Relaxed crystal structures

InTe (R-3m), relaxed in r2SCAN+rVV10:
{"group": "R-3m", "cell": {"a": 4.317, "c": 26.71}, "sites": [["In", "6c", 0, 0, 0.052], ["Te", "6c", 0, 0, 0.2298]]}

LaIn3Te6 (P4/ncc), relaxed in r2SCAN+rVV10:
{"group": "P4/ncc", "origin": 2, "cell": {"a": 8.197, "c": 21.315}, "sites": [["La", "4c", 0.25, 0.25, 0.1609], ["In", "4b", 0.75, 0.25, 0], ["In", "8e", 0.75, 0.25, 0.166], ["Te", "8f", 0.9388, 0.0612, 0.25], ["Te", "16g", 0.9451, 0.4309, 0.0848]]}

KLaTe2 (I4/mcm), relaxed in r2SCAN+rVV10:
{"group": "I4/mcm", "cell": {"a": 8.34, "c": 8.211}, "sites": [["K", "4a", 0, 0, 0.25], ["La", "4b", 0, 0.5, 0.25], ["Te", "8h", 0.2045, 0.7045, 0]]}
